Relaxed crystal structures

Bi5O7I (C2/m), relaxed in HSE06+D3:
{"group": "C2/m", "cell": {"a": 18.007, "b": 4.2, "c": 13.076, "beta": 108.12}, "sites": [["Bi", "4i", 0.0252, 0, 0.3573], ["Bi", "4i", 0.0968, 0, 0.1205], ["Bi", "4i", 0.2434, 0, 0.8725], ["Bi", "4i", 0.2955, 0, 0.6346], ["Bi", "4i", 0.3801, 0, 0.4135], ["O", "4i", 0.0913, 0, 0.5204], ["O", "4i", 0.1198, 0, 0.291], ["O", "4i", 0.1992, 0, 0.7076], ["O", "4i", 0.2125, 0, 0.1173], ["O", "4i", 0.2712, 0, 0.4366], ["O", "4i", 0.3559, 0, 0.8371], ["O", "4i", 0.4367, 0, 0.5923], ["I", "4i", 0.4241, 0, 0.1236]]}

SrBiO2Cl (Cmcm), relaxed in HSE06+D3:
{"group": "Cmcm", "cell": {"a": 5.66, "b": 12.1, "c": 5.547}, "sites": [["Sr", "4c", 0, 0.3883, 0.25], ["Bi", "4c", 0, 0.084, 0.25], ["Cl", "4c", 0, 0.7448, 0.25], ["O", "8e", 0.2329, 0, 0]]}

LaBi2O4Cl (P4/mmm), relaxed in HSE06+D3:
{"group": "P4/mmm", "cell": {"a": 3.905, "c": 8.909}, "sites": [["La", "1a", 0, 0, 0], ["Bi", "2h", 0.5, 0.5, 0.2885], ["O", "4i", 0, 0.5, 0.1694], ["Cl", "1b", 0, 0, 0.5]]}

CaBiO2Cl (I4mm), relaxed in HSE06+D3:
{"group": "I4mm", "cell": {"a": 3.829, "c": 12.013}, "sites": [["Ca", "2a", 0, 0, 0.1055], ["Bi", "2a", 0, 0, 0.416], ["Cl", "2a", 0, 0, 0.7319], ["O", "4b", 0, 0.5, 0.0018]]}

BiCdO2Cl (P21/m), relaxed in HSE06+D3:
{"group": "P2_1/m", "cell": {"a": 7.54, "b": 4.108, "c": 6, "beta": 101.32}, "sites": [["Bi", "2e", 0.9061, 0.25, 0.1935], ["Cd", "2e", 0.4073, 0.25, 0.1618], ["O", "2e", 0.0904, 0.25, 0.9542], ["O", "2e", 0.6476, 0.25, 0.9899], ["Cl", "2e", 0.3144, 0.25, 0.5416]]}

BiCdO2Cl (I4mm), relaxed in HSE06+D3:
{"group": "I4mm", "cell": {"a": 3.833, "c": 11.716}, "sites": [["Cd", "2a", 0, 0, 0.1031], ["Bi", "2a", 0, 0, 0.413], ["Cl", "2a", 0, 0, 0.7362], ["O", "4b", 0, 0.5, 0.003]]}

BiCdO2Cl (P4mm), relaxed in HSE06+D3:
{"group": "P4mm", "cell": {"a": 3.93, "c": 6.348}, "sites": [["Cd", "1a", 0, 0, 0.1615], ["Bi", "1b", 0.5, 0.5, 0.8277], ["Cl", "1a", 0, 0, 0.5464], ["O", "2c", 0.5, 0, -0.0054]]}

BiZnO2Cl (P4mm), relaxed in HSE06+D3:
{"group": "P4mm", "cell": {"a": 3.842, "c": 5.873}, "sites": [["Zn", "1a", 0, 0, 0.128], ["Bi", "1b", 0.5, 0.5, 0.8116], ["Cl", "1a", 0, 0, 0.5166], ["O", "2c", 0.5, 0, 0.0015]]}

BiZnO2Cl (P4mm), relaxed in r2SCAN:
{"group": "P4mm", "cell": {"a": 3.873, "c": 5.971}, "sites": [["Zn", "1a", 0, 0, 0.128], ["Bi", "1b", 0.5, 0.5, 0.8162], ["Cl", "1a", 0, 0, 0.5127], ["O", "2c", 0.5, 0, 0.0047]]}

CaBiO2Cl (I4mm), relaxed in r2SCAN:
{"group": "I4mm", "cell": {"a": 3.872, "c": 12.457}, "sites": [["Ca", "2a", 0, 0, 0.102], ["Bi", "2a", 0, 0, 0.4184], ["Cl", "2a", 0, 0, 0.7274], ["O", "4b", 0, 0.5, 0.0017]]}
